Relaxed crystal structures

NaSn3As3 (Pmc21), relaxed in r2SCAN+rVV10:
{"group": "Pmc2_1", "cell": {"a": 4.023, "b": 8.744, "c": 11.263}, "sites": [["Na", "2a", 0, 0.1373, 0], ["Sn", "2a", 0, 0.1861, 0.2782], ["Sn", "2a", 0, 0.5048, 0.3607], ["Sn", "2b", 0.5, 0.2994, 0.5937], ["As", "2a", 0, 0.237, 0.7349], ["As", "2b", 0.5, 0.0981, 0.4228], ["As", "2b", 0.5, 0.4215, 1.0085]]}

Pd2SnAs (P21/c), relaxed in r2SCAN+rVV10:
{"group": "P2_1/c", "cell": {"a": 7.785, "b": 6.512, "c": 5.722, "beta": 90.11}, "sites": [["Pd", "4e", 0.1097, 0.2002, 0.4945], ["Pd", "4e", 0.3504, 0.7171, 0.0119], ["Sn", "4e", 0.3795, 0.1005, 0.2124], ["As", "4e", 0.1226, 0.5719, 0.301]]}

La2SnAs (Cmcm), relaxed in r2SCAN+rVV10:
{"group": "Cmcm", "cell": {"a": 4.58, "b": 24.538, "c": 4.388}, "sites": [["La", "4c", 0, 0.0689, 0.25], ["La", "4c", 0, 0.3111, 0.25], ["Sn", "4c", 0, 0.458, 0.25], ["As", "4c", 0, 0.1892, 0.25]]}

La2SnAs (R-3m), relaxed in r2SCAN+rVV10:
{"group": "R-3m", "cell": {"a": 4.316, "c": 23.803}, "sites": [["As", "3a", 0, 0, 0], ["Sn", "3b", 0, 0, 0.5], ["La", "6c", 0, 0, 0.2589]]}
